Relaxed structures from a DFT study of S substituting for Si at the coincidence interface of Pnma NiSi(010) with Ta-terminated WC-type TaN(0001)

They can include metastable forms and reference structures, such as a clean host or a free molecule. Learned potentials proposed many of the starting structures, and made any amorphous part.

A periodic cell (N57Ni72SSi71Ta76), relaxed in r2SCAN with the first 58 atoms held:
277
Lattice="5.1101 5.5699 0 -15.3303 11.1397 0 -0.7997 1.3897 23.2833" pbc="T T T"
Ni -5.706 10.782 0.133
Si 3.203 4.311 0.188
Ni 1.537 6.147 0.25
Si -11.714 9.911 0.244
Ni -13.407 11.469 0.21
Si -9.02 13.521 0.212
Ni -1.057 0.913 0.331
Si 0.641 2.353 0.281
Si -1.726 4.547 0.31
Si -9.802 7.371 0.289
Si -7.123 8.72 0.261
Ni -8.191 11.133 0.304
Ni -10.764 12.067 0.304
Ni -5.947 6.6 0.428
Ni -0.877 6.773 0.406
Si -4.217 8.342 0.368
Si -1.801 9.191 0.352
Ni -3.2 11.145 0.428
Ni -3.438 6.082 0.469
Si 0.846 8.458 0.471
N -1.903 2.437 19.924
N 2.139 5.364 19.903
N 0.242 7.666 19.917
N -12.416 11.509 19.925
N -9.488 11.824 19.906
N -6.497 12.125 19.926
N -14.309 13.854 19.919
N -11.359 14.149 19.904
N -8.415 14.457 19.9
N -10.294 16.795 19.917
N -3.801 4.75 19.964
N -0.84 5.051 19.951
N -5.695 7.109 19.98
N -2.747 7.384 19.996
N -10.554 9.184 19.959
N -7.588 9.476 19.951
N -4.634 9.766 19.971
N -1.7 10.045 20.001
N -3.565 12.411 19.983
Ta 1.862 7.042 21.324
Ta -7.904 11.197 21.326
Ta -9.766 13.466 21.331
Ta -0.34 1.745 21.382
Ta 0.819 4.392 21.363
Ta -4.139 6.348 21.449
Ta -1.116 6.737 21.421
Ta -5.986 8.781 21.414
Ta -0.087 9.301 21.376
Ta -4.951 11.445 21.409
Ta -12.706 13.131 21.354
Ta -6.839 13.784 21.362
Ta -11.604 15.769 21.408
Ta -8.736 16.132 21.385
Ta -2.147 4.115 21.474
Ta -7.13 6.185 21.466
Ta -8.928 8.512 21.467
Ta -3.072 9.076 21.471
Ta -10.824 10.837 21.452
Ni -10.796 14.227 1.748
Si -7.124 12.46 1.808
Si -12.503 12.723 1.821
Si -9.95 16.378 1.751
Ni -0.776 3.15 1.948
Ni 1.778 3.722 1.892
Si 0.144 5.345 1.937
Si -9.834 10.751 1.914
Ni -8.21 14.831 1.855
Si 2.619 7.214 1.955
Ni -10.756 8.621 1.969
Ni -3.25 3.896 2.147
Si -4.977 5.381 2.104
Si -7.448 6.957 2.128
Ni -5.743 8.601 2.129
Si -2.354 7.15 2.161
Ni -0.654 8.7 2.222
Ni -8.211 9.207 2.2
Si -4.835 10.786 2.184
Ni -3.181 9.298 2.263
Si 3.485 4.327 3.449
Ni -0.75 0.952 3.451
Ni -13.478 11.411 3.498
Ni -10.889 12.106 3.474
Si -9.192 13.598 3.49
Si 0.94 2.456 3.558
Ni 1.797 5.869 3.63
Si -11.77 9.912 3.561
Ni -8.332 11.414 3.627
Si -1.596 4.403 3.71
Si -9.272 7.98 3.728
Ni -3.312 5.879 3.816
Ni -0.735 6.567 3.757
Si 0.947 8.086 3.787
Si -6.674 9.853 3.805
Ni -5.831 12.061 3.761
Ni -5.862 6.53 3.886
Si -4.203 8.051 3.866
Si -1.589 9.922 3.88
Ni -3.298 11.384 3.865
Si -12.501 12.693 5.143
Ni -10.834 14.22 5.12
Si -9.979 16.411 5.128
Ni 1.947 3.734 5.245
Si 2.83 7.149 5.23
Si -9.997 10.838 5.22
Ni -8.291 14.888 5.195
Ni -0.603 3.08 5.262
Si 0.267 5.26 5.34
Ni -10.875 8.641 5.315
Si -7.45 12.706 5.301
Ni -3.172 3.766 5.423
Ni -8.332 9.295 5.367
Si -4.883 5.257 5.518
Si -7.467 7.116 5.518
Si -2.317 7.132 5.47
Ni -0.63 8.639 5.512
Ni -3.215 9.293 5.533
Si -4.923 10.793 5.485
Ni -5.775 8.623 5.566
Ni -0.683 0.981 6.832
Ni -13.47 11.435 6.799
Si -11.719 15.475 6.834
Si 0.987 2.488 6.946
Ni 1.922 5.869 6.893
Si -11.791 9.919 6.945
Ni -8.462 11.439 6.933
Ni -10.955 12.12 6.882
Si -9.282 13.657 6.856
Si -1.499 4.341 7.005
Si -9.366 8.019 7.039
Ni -3.229 5.823 7.118
Ni -0.628 6.508 7.072
Si 1.039 8.045 7.11
Ni -5.933 12.1 7.084
Ni -5.857 6.517 7.195
Si -4.146 8.022 7.243
Si -6.831 9.896 7.161
Si -1.62 9.885 7.215
Ni -3.331 11.379 7.15
Ni 2.107 3.752 8.434
Si -12.51 12.671 8.543
Ni -10.77 14.233 8.543
Ni -8.295 14.948 8.506
Si -9.951 16.485 8.457
Ni -0.525 3.152 8.608
Si 2.94 7.042 8.585
Si -10.018 10.926 8.605
Si -7.631 12.748 8.618
Ni -3.061 3.753 8.715
Si 0.491 5.27 8.716
Ni -8.459 9.211 8.68
Si -4.842 5.231 8.807
Si -2.184 6.993 8.756
Si -7.532 7.111 8.83
Ni -5.839 8.635 8.803
Ni -0.539 8.599 8.787
Ni -11.003 8.663 8.767
Si -4.957 10.887 8.755
Ni -3.215 9.291 8.902
Ni -13.593 11.425 10.177
Ni -11.093 12.173 10.348
Si -1.255 4.651 10.436
Ni 2.223 5.572 10.392
Ni -3.265 5.677 10.421
Ni -5.881 6.555 10.434
Si -12.006 14.621 10.427
Ni 0.042 6.598 10.495
Si -9.771 7.687 10.501
Si -12.019 9.927 10.513
Ni -6.486 11.978 10.512
Si -9.468 14.745 10.473
Ni -1.965 2.418 10.615
Si 4.421 5.978 10.568
Si -4.237 7.964 10.597
Si -7.308 9.706 10.607
Si -1.462 10.011 10.636
Ni -3.217 11.523 10.579
Si -8.802 12.2 10.638
Si 0.99 8.74 10.66
Ni -9.694 9.967 10.693
Ni -2.032 7.872 10.781
Ni -5.052 9.984 10.76
S 0.917 2.656 10.96
Ta -12.7 13.172 12.632
Ta -2.326 4.077 12.743
Ta 0.696 4.406 12.667
Ta 1.752 6.99 12.692
Ta -13.779 10.499 12.691
Ta -9.733 13.477 12.728
Ta -6.705 13.798 12.671
Ta -11.669 15.825 12.724
Ta -0.414 1.74 12.775
Ta -7.033 6.124 12.794
Ta -4.108 6.43 12.779
Ta -1.192 6.642 12.768
Ta -8.818 8.511 12.773
Ta -5.964 8.755 12.774
Ta -3.074 9.162 12.761
Ta -0.144 9.351 12.809
Ta -10.789 10.905 12.767
Ta -7.828 11.161 12.779
Ta -4.903 11.485 12.772
N -1.977 2.408 14.186
N 1.001 2.724 14.158
N -3.869 4.768 14.245
N -0.901 5.03 14.2
N 2.073 5.346 14.158
N -8.639 6.836 14.24
N -2.775 7.417 14.217
N 0.172 7.671 14.202
N -10.506 9.188 14.182
N -7.538 9.477 14.239
N -4.645 9.778 14.225
N -12.425 11.51 14.156
N -9.435 11.819 14.214
N -6.478 12.13 14.208
N -11.366 14.151 14.154
N -8.356 14.454 14.17
N -10.28 16.786 14.179
N -5.693 7.112 14.25
N -1.707 10.058 14.258
Ta -0.338 1.736 15.61
Ta -2.234 4.073 15.63
Ta 0.732 4.369 15.592
Ta -1.157 6.711 15.64
Ta 1.804 7.006 15.607
Ta -8.924 8.498 15.646
Ta -10.812 10.84 15.619
Ta -7.845 11.141 15.638
Ta -12.707 13.174 15.579
Ta -9.737 13.479 15.605
Ta -6.769 13.78 15.605
Ta -11.633 15.808 15.597
Ta -8.665 16.112 15.595
Ta -7.057 6.146 15.676
Ta -4.106 6.428 15.664
Ta -5.974 8.786 15.662
Ta -3.032 9.071 15.662
Ta -0.08 9.352 15.66
Ta -4.893 11.431 15.652
N 2.09 5.348 17.041
N -12.429 11.518 17.043
N -14.312 13.859 17.038
N -11.356 14.153 17.034
N -8.39 14.457 17.042
N -10.277 16.787 17.045
N -1.944 2.422 17.058
N -3.83 4.762 17.097
N -0.872 5.053 17.071
N -5.705 7.116 17.113
N -2.756 7.404 17.105
N 0.202 7.693 17.077
N -10.543 9.182 17.068
N -7.582 9.472 17.089
N -4.626 9.761 17.103
N -1.679 10.045 17.114
N -9.468 11.816 17.057
N -6.503 12.119 17.071
N -3.549 12.406 17.104
Ta -0.329 1.744 18.492
Ta -2.209 4.081 18.531
Ta 0.751 4.376 18.494
Ta -1.139 6.714 18.53
Ta 1.828 7.014 18.488
Ta -8.935 8.498 18.542
Ta -5.978 8.78 18.545
Ta -0.062 9.353 18.534
Ta -10.823 10.835 18.515
Ta -7.861 11.134 18.503
Ta -4.901 11.426 18.536
Ta -12.704 13.177 18.48
Ta -9.749 13.477 18.478
Ta -6.784 13.778 18.504
Ta -11.627 15.814 18.488
Ta -8.668 16.112 18.492
Ta -7.056 6.14 18.564
Ta -4.096 6.423 18.557
Ta -3.021 9.065 18.563

A periodic cell (N57Ni72SSi71Ta76), relaxed in r2SCAN with the first 58 atoms held:
277
Lattice="5.1101 5.5699 0 -15.3303 11.1397 0 -0.7997 1.3897 23.2833" pbc="T T T"
Ni -5.706 10.782 0.133
Si 3.203 4.311 0.188
Ni 1.537 6.147 0.25
Si -11.714 9.911 0.244
Ni -13.407 11.469 0.21
Si -9.02 13.521 0.212
Ni -1.057 0.913 0.331
Si 0.641 2.353 0.281
Si -1.726 4.547 0.31
Si -9.802 7.371 0.289
Si -7.123 8.72 0.261
Ni -8.191 11.133 0.304
Ni -10.764 12.067 0.304
Ni -5.947 6.6 0.428
Ni -0.877 6.773 0.406
Si -4.217 8.342 0.368
Si -1.801 9.191 0.352
Ni -3.2 11.145 0.428
Ni -3.438 6.082 0.469
Si 0.846 8.458 0.471
N -1.903 2.437 19.924
N 2.139 5.364 19.903
N 0.242 7.666 19.917
N -12.416 11.509 19.925
N -9.488 11.824 19.906
N -6.497 12.125 19.926
N -14.309 13.854 19.919
N -11.359 14.149 19.904
N -8.415 14.457 19.9
N -10.294 16.795 19.917
N -3.801 4.75 19.964
N -0.84 5.051 19.951
N -5.695 7.109 19.98
N -2.747 7.384 19.996
N -10.554 9.184 19.959
N -7.588 9.476 19.951
N -4.634 9.766 19.971
N -1.7 10.045 20.001
N -3.565 12.411 19.983
Ta 1.862 7.042 21.324
Ta -7.904 11.197 21.326
Ta -9.766 13.466 21.331
Ta -0.34 1.745 21.382
Ta 0.819 4.392 21.363
Ta -4.139 6.348 21.449
Ta -1.116 6.737 21.421
Ta -5.986 8.781 21.414
Ta -0.087 9.301 21.376
Ta -4.951 11.445 21.409
Ta -12.706 13.131 21.354
Ta -6.839 13.784 21.362
Ta -11.604 15.769 21.408
Ta -8.736 16.132 21.385
Ta -2.147 4.115 21.474
Ta -7.13 6.185 21.466
Ta -8.928 8.512 21.467
Ta -3.072 9.076 21.471
Ta -10.824 10.837 21.452
Si -7.112 12.456 1.805
Si -12.498 12.712 1.828
Ni -10.798 14.224 1.751
Si -9.951 16.375 1.753
Ni -0.772 3.145 1.945
Ni 1.786 3.717 1.898
Si 0.148 5.341 1.934
Si -9.84 10.753 1.92
Ni -8.213 14.828 1.858
Si 2.622 7.213 1.953
Ni -10.755 8.621 1.973
Ni -3.243 3.891 2.145
Si -4.972 5.373 2.098
Si -7.443 6.956 2.126
Ni -5.739 8.594 2.128
Si -2.345 7.143 2.163
Ni -0.645 8.69 2.223
Ni -8.211 9.204 2.197
Si -4.827 10.778 2.18
Ni -3.173 9.292 2.258
Ni -0.75 0.941 3.457
Si 0.932 2.446 3.549
Si 3.502 4.314 3.462
Ni -13.484 11.406 3.505
Ni -10.891 12.102 3.499
Si -9.206 13.601 3.498
Ni 1.809 5.867 3.625
Si -11.776 9.906 3.565
Ni -8.324 11.409 3.614
Si -1.585 4.396 3.71
Si -9.263 7.97 3.726
Ni -3.301 5.869 3.814
Ni -0.722 6.56 3.759
Si 0.965 8.076 3.789
Si -6.666 9.845 3.8
Ni -5.82 12.052 3.766
Ni -5.849 6.521 3.878
Si -4.187 8.041 3.858
Si -1.576 9.916 3.874
Ni -3.284 11.374 3.857
Si -12.518 12.698 5.15
Si -9.989 16.404 5.149
Ni 1.946 3.735 5.215
Si -9.984 10.811 5.207
Ni -10.838 14.216 5.17
Ni -8.297 14.885 5.202
Ni -0.598 3.069 5.265
Si 0.282 5.262 5.344
Si 2.849 7.125 5.255
Ni -10.872 8.631 5.314
Si -7.455 12.71 5.279
Ni -3.154 3.756 5.426
Ni -8.316 9.278 5.36
Si -4.868 5.248 5.514
Si -7.444 7.094 5.513
Si -2.301 7.124 5.464
Ni -0.612 8.639 5.502
Ni -3.191 9.277 5.532
Si -4.891 10.766 5.464
Ni -5.754 8.601 5.55
Ni -13.493 11.445 6.814
Ni -10.946 12.105 6.842
Ni -0.662 0.954 6.883
Si 0.974 2.514 6.939
Ni 1.929 5.859 6.934
Si -11.84 9.919 6.929
Ni -8.427 11.417 6.893
Si -9.242 13.634 6.896
Si -11.771 15.463 6.867
Si -1.471 4.359 6.998
Si -9.33 7.998 7.022
Ni -5.895 12.082 7.032
Ni -3.217 5.814 7.118
Ni -0.621 6.535 7.054
Si 1.067 8.046 7.116
Si -6.795 9.881 7.136
Ni -5.835 6.495 7.205
Si -4.141 8.015 7.235
Si -1.589 9.86 7.23
Ni -3.305 11.36 7.152
Si -9.97 10.92 8.54
Si -12.499 12.667 8.486
Ni -10.823 14.197 8.451
Si -9.926 16.398 8.518
Ni 2.021 3.712 8.574
Si 2.997 7.035 8.623
Si -7.542 12.688 8.584
Ni -8.266 14.904 8.583
Ni -0.488 3.22 8.667
Ni -2.998 3.729 8.714
Si 0.502 5.381 8.739
Si -2.196 7.026 8.732
Ni -10.959 8.681 8.668
Ni -8.426 9.218 8.653
Si -4.955 10.877 8.745
Si -4.799 5.212 8.826
Si -7.523 7.1 8.829
Ni -5.833 8.622 8.799
Ni -0.488 8.578 8.81
Ni -3.208 9.278 8.898
Si -11.908 10.195 10.278
Ni -10.994 12.274 10.288
Ni 2.311 5.532 10.44
Ni -3.197 5.642 10.431
Ni -5.867 6.54 10.437
Ni -13.505 11.858 10.355
Si 0.896 2.856 10.53
Si -1.117 4.68 10.53
Si -9.816 7.629 10.502
Ni -6.504 11.905 10.537
Si -11.867 14.524 10.468
Ni 0.146 6.655 10.593
Si -4.218 7.942 10.587
Si -7.313 9.652 10.609
Si -1.464 9.996 10.618
Ni -3.215 11.5 10.56
Si -8.784 12.018 10.582
Si -10.752 17.101 10.602
Ni -1.751 2.403 10.655
Si 1.148 8.76 10.674
Ni -9.73 9.873 10.673
Ni -2.012 7.849 10.777
Ni -5.045 9.958 10.752
S -8.55 14.524 10.944
Ta -6.759 13.812 12.625
Ta 0.703 4.422 12.682
Ta 1.787 6.998 12.716
Ta -13.839 10.574 12.738
Ta -10.812 10.907 12.739
Ta -12.748 13.195 12.661
Ta -9.809 13.482 12.704
Ta -11.695 15.848 12.745
Ta -0.349 1.783 12.782
Ta -2.316 4.082 12.768
Ta -7.04 6.114 12.784
Ta -4.109 6.425 12.778
Ta -1.201 6.638 12.782
Ta -8.843 8.501 12.771
Ta -5.967 8.744 12.77
Ta -3.075 9.156 12.752
Ta -0.133 9.332 12.784
Ta -7.844 11.126 12.782
Ta -4.915 11.474 12.764
N -1.953 2.415 14.199
N 1.013 2.739 14.186
N -3.864 4.764 14.24
N -0.897 5.041 14.217
N 2.073 5.369 14.187
N -8.649 6.831 14.234
N -5.698 7.107 14.246
N -2.776 7.417 14.217
N 0.177 7.673 14.204
N -10.531 9.194 14.154
N -7.549 9.468 14.234
N -4.651 9.773 14.22
N -1.703 10.052 14.246
N -12.446 11.524 14.159
N -9.467 11.832 14.19
N -6.498 12.141 14.182
N -11.375 14.162 14.166
N -8.39 14.454 14.16
N -10.291 16.801 14.191
Ta -0.339 1.746 15.623
Ta -2.233 4.079 15.641
Ta 0.733 4.381 15.609
Ta -1.159 6.718 15.646
Ta 1.804 7.017 15.618
Ta -8.935 8.498 15.64
Ta -10.824 10.842 15.609
Ta -7.856 11.143 15.629
Ta -4.903 11.431 15.645
Ta -12.711 13.183 15.595
Ta -9.747 13.482 15.599
Ta -6.782 13.782 15.59
Ta -11.638 15.817 15.611
Ta -8.674 16.116 15.604
Ta -7.063 6.144 15.669
Ta -4.11 6.429 15.662
Ta -5.981 8.786 15.658
Ta -3.036 9.072 15.658
Ta -0.082 9.355 15.654
N 2.088 5.356 17.05
N -12.43 11.519 17.045
N -9.475 11.816 17.05
N -14.313 13.865 17.05
N -11.359 14.157 17.04
N -8.395 14.456 17.037
N -1.944 2.428 17.066
N -3.833 4.765 17.097
N -0.872 5.059 17.078
N -5.711 7.117 17.109
N -2.76 7.408 17.104
N 0.2 7.699 17.079
N -10.551 9.183 17.057
N -7.589 9.472 17.082
N -4.632 9.762 17.098
N -1.683 10.046 17.11
N -6.511 12.121 17.061
N -3.555 12.406 17.098
N -10.28 16.792 17.053
Ta -0.33 1.746 18.499
Ta -2.211 4.085 18.535
Ta 0.75 4.38 18.501
Ta -1.141 6.718 18.533
Ta 1.827 7.018 18.493
Ta -8.938 8.498 18.538
Ta -5.981 8.781 18.543
Ta -0.065 9.355 18.534
Ta -10.824 10.835 18.511
Ta -7.863 11.134 18.498
Ta -4.904 11.427 18.533
Ta -12.705 13.178 18.486
Ta -9.75 13.477 18.477
Ta -6.787 13.777 18.499
Ta -11.628 15.816 18.495
Ta -8.67 16.112 18.494
Ta -7.059 6.141 18.561
Ta -4.099 6.425 18.556
Ta -3.024 9.066 18.561

A periodic cell (N57Ni72SSi71Ta76), relaxed in r2SCAN with the first 58 atoms held:
277
Lattice="5.1101 5.5699 0 -15.3303 11.1397 0 -0.7997 1.3897 23.2833" pbc="T T T"
Ni -5.706 10.782 0.133
Si 3.203 4.311 0.188
Ni 1.537 6.147 0.25
Si -11.714 9.911 0.244
Ni -13.407 11.469 0.21
Si -9.02 13.521 0.212
Ni -1.057 0.913 0.331
Si 0.641 2.353 0.281
Si -1.726 4.547 0.31
Si -9.802 7.371 0.289
Si -7.123 8.72 0.261
Ni -8.191 11.133 0.304
Ni -10.764 12.067 0.304
Ni -5.947 6.6 0.428
Ni -0.877 6.773 0.406
Si -4.217 8.342 0.368
Si -1.801 9.191 0.352
Ni -3.2 11.145 0.428
Ni -3.438 6.082 0.469
Si 0.846 8.458 0.471
N -1.903 2.437 19.924
N 2.139 5.364 19.903
N 0.242 7.666 19.917
N -12.416 11.509 19.925
N -9.488 11.824 19.906
N -6.497 12.125 19.926
N -14.309 13.854 19.919
N -11.359 14.149 19.904
N -8.415 14.457 19.9
N -10.294 16.795 19.917
N -3.801 4.75 19.964
N -0.84 5.051 19.951
N -5.695 7.109 19.98
N -2.747 7.384 19.996
N -10.554 9.184 19.959
N -7.588 9.476 19.951
N -4.634 9.766 19.971
N -1.7 10.045 20.001
N -3.565 12.411 19.983
Ta 1.862 7.042 21.324
Ta -7.904 11.197 21.326
Ta -9.766 13.466 21.331
Ta -0.34 1.745 21.382
Ta 0.819 4.392 21.363
Ta -4.139 6.348 21.449
Ta -1.116 6.737 21.421
Ta -5.986 8.781 21.414
Ta -0.087 9.301 21.376
Ta -4.951 11.445 21.409
Ta -12.706 13.131 21.354
Ta -6.839 13.784 21.362
Ta -11.604 15.769 21.408
Ta -8.736 16.132 21.385
Ta -2.147 4.115 21.474
Ta -7.13 6.185 21.466
Ta -8.928 8.512 21.467
Ta -3.072 9.076 21.471
Ta -10.824 10.837 21.452
Ni -10.803 14.224 1.748
Si -7.134 12.46 1.812
Si -12.507 12.714 1.828
Si -9.959 16.376 1.755
Ni -0.782 3.149 1.95
Ni 1.774 3.718 1.897
Si 0.139 5.348 1.939
Si -9.845 10.752 1.919
Ni -8.22 14.827 1.861
Si 2.615 7.213 1.957
Ni -10.767 8.62 1.971
Ni -3.254 3.897 2.145
Si -4.982 5.383 2.106
Si -7.453 6.955 2.129
Ni -5.752 8.6 2.13
Si -2.354 7.151 2.163
Ni -0.657 8.7 2.226
Ni -8.225 9.202 2.196
Si -4.845 10.785 2.187
Ni -3.188 9.299 2.262
Ni -0.766 0.945 3.462
Si 3.48 4.319 3.453
Ni -13.496 11.402 3.507
Ni -10.905 12.101 3.491
Si -9.216 13.6 3.499
Si 0.92 2.446 3.551
Ni 1.789 5.869 3.628
Si -11.787 9.904 3.569
Ni -8.348 11.412 3.63
Si -1.602 4.409 3.711
Si -9.288 7.98 3.733
Ni -3.32 5.883 3.814
Ni -0.74 6.571 3.768
Si 0.946 8.085 3.789
Si -6.693 9.849 3.805
Ni -5.847 12.06 3.766
Ni -5.871 6.532 3.889
Si -4.215 8.054 3.862
Si -1.596 9.925 3.881
Ni -3.31 11.384 3.865
Ni -10.862 14.21 5.149
Si -10.006 16.39 5.135
Ni 1.926 3.731 5.215
Si 2.811 7.148 5.246
Si -10.013 10.829 5.225
Si -12.533 12.688 5.154
Ni -8.316 14.881 5.21
Ni -0.621 3.087 5.265
Ni -10.898 8.636 5.326
Si -7.475 12.7 5.309
Ni -3.175 3.765 5.428
Si 0.261 5.266 5.351
Ni -8.351 9.29 5.377
Si -4.886 5.256 5.518
Si -7.482 7.114 5.518
Si -2.326 7.139 5.469
Ni -0.633 8.65 5.511
Ni -3.232 9.297 5.528
Si -4.942 10.792 5.486
Ni -5.793 8.622 5.565
Ni -0.694 0.969 6.817
Ni -13.505 11.429 6.821
Si 0.961 2.497 6.923
Ni 1.92 5.857 6.924
Ni -8.487 11.432 6.941
Ni -10.983 12.109 6.88
Si -9.318 13.651 6.877
Si -11.794 15.424 6.881
Si -1.523 4.363 7.024
Si -9.385 8.013 7.048
Si -11.822 9.909 6.955
Ni -3.251 5.826 7.118
Ni -0.637 6.546 7.052
Ni -3.348 11.381 7.149
Ni -5.957 12.097 7.086
Ni -5.865 6.511 7.204
Si -4.174 8.028 7.232
Si 1.061 8.072 7.151
Si -6.85 9.887 7.166
Si -1.638 9.894 7.2
Si -10.023 16.446 8.444
Ni -8.337 14.948 8.53
Ni 1.999 3.68 8.568
Si 3.017 7.04 8.598
Si -10.044 10.905 8.607
Si -12.546 12.626 8.551
Si -7.66 12.741 8.624
Ni -10.839 14.2 8.592
Ni -0.502 3.215 8.657
Si 0.485 5.339 8.696
Si -2.23 7.048 8.723
Ni -0.583 8.614 8.726
Ni -8.472 9.203 8.69
Ni -3.027 3.756 8.805
Si -4.831 5.23 8.832
Si -7.536 7.1 8.837
Ni -5.856 8.626 8.825
Ni -11.035 8.655 8.772
Si -4.987 10.896 8.755
Ni -3.258 9.308 8.888
Ni -13.669 11.482 10.177
Ni 2.281 5.535 10.415
Ni -3.224 5.768 10.415
Ni -11.112 12.146 10.361
Si 0.862 2.586 10.471
Si -1.195 4.743 10.49
Ni -5.849 6.522 10.467
Ni 0.099 6.598 10.519
Si -9.808 7.701 10.509
Si -12.059 9.947 10.518
Ni -6.499 11.968 10.512
Si -12.052 14.523 10.505
Si -9.477 14.726 10.49
Si 4.478 6.003 10.589
Si -4.228 7.969 10.59
Si -7.317 9.708 10.613
Si -1.586 10.037 10.556
Ni -3.237 11.576 10.613
Si -8.816 12.183 10.644
Ni -1.757 2.471 10.673
Ni -9.72 9.963 10.697
Ni -1.998 7.899 10.775
S 1.151 8.483 10.803
Ni -5.046 9.987 10.758
Ta -12.731 13.163 12.642
Ta 0.728 4.405 12.652
Ta 1.817 6.977 12.714
Ta -0.088 9.367 12.719
Ta -13.786 10.518 12.695
Ta -9.751 13.477 12.728
Ta -6.711 13.801 12.664
Ta -11.646 15.823 12.736
Ta -0.338 1.75 12.787
Ta -2.29 4.086 12.767
Ta -7.019 6.12 12.795
Ta -4.101 6.423 12.778
Ta -1.197 6.637 12.767
Ta -8.813 8.505 12.769
Ta -5.956 8.753 12.769
Ta -3.056 9.168 12.753
Ta -10.799 10.902 12.77
Ta -7.834 11.161 12.783
Ta -4.904 11.482 12.776
N -1.935 2.406 14.2
N 1.025 2.727 14.172
N -3.846 4.767 14.234
N -0.877 5.032 14.198
N 2.092 5.343 14.165
N -8.632 6.832 14.237
N -2.757 7.42 14.211
N 0.195 7.688 14.179
N -10.506 9.184 14.18
N -7.534 9.473 14.235
N -4.635 9.776 14.221
N -1.676 10.047 14.237
N -12.421 11.506 14.167
N -9.436 11.816 14.215
N -6.476 12.127 14.206
N -11.363 14.147 14.161
N -8.359 14.452 14.164
N -10.27 16.784 14.191
N -5.683 7.112 14.251
Ta -0.327 1.736 15.62
Ta -2.218 4.074 15.634
Ta 0.745 4.372 15.593
Ta -1.142 6.717 15.632
Ta 1.817 7.011 15.607
Ta -8.919 8.495 15.644
Ta -0.066 9.353 15.637
Ta -10.808 10.836 15.622
Ta -7.841 11.138 15.637
Ta -12.699 13.173 15.589
Ta -9.733 13.475 15.607
Ta -6.766 13.777 15.603
Ta -11.624 15.807 15.605
Ta -8.66 16.109 15.601
Ta -7.047 6.143 15.67
Ta -4.095 6.429 15.659
Ta -5.966 8.784 15.658
Ta -3.019 9.069 15.653
Ta -4.887 11.429 15.65
N 2.096 5.351 17.042
N -12.424 11.516 17.047
N -14.305 13.861 17.044
N -11.351 14.151 17.039
N -8.386 14.454 17.043
N -10.272 16.786 17.05
N -1.937 2.424 17.061
N -3.823 4.762 17.09
N -0.863 5.057 17.07
N -5.699 7.115 17.11
N -2.747 7.406 17.101
N 0.21 7.696 17.068
N -10.539 9.179 17.067
N -7.577 9.469 17.087
N -4.619 9.759 17.1
N -1.669 10.043 17.106
N -9.464 11.813 17.058
N -6.499 12.117 17.07
N -3.543 12.404 17.102
Ta -0.325 1.744 18.496
Ta -2.205 4.083 18.531
Ta 0.754 4.378 18.495
Ta -1.135 6.716 18.527
Ta 1.832 7.016 18.488
Ta -8.932 8.496 18.54
Ta -5.974 8.779 18.543
Ta -0.058 9.353 18.528
Ta -10.82 10.834 18.515
Ta -7.858 11.132 18.502
Ta -4.898 11.425 18.535
Ta -12.702 13.176 18.484
Ta -9.746 13.475 18.479
Ta -6.782 13.776 18.503
Ta -11.624 15.814 18.492
Ta -8.666 16.11 18.494
Ta -7.052 6.139 18.561
Ta -4.092 6.423 18.554
Ta -3.017 9.065 18.559
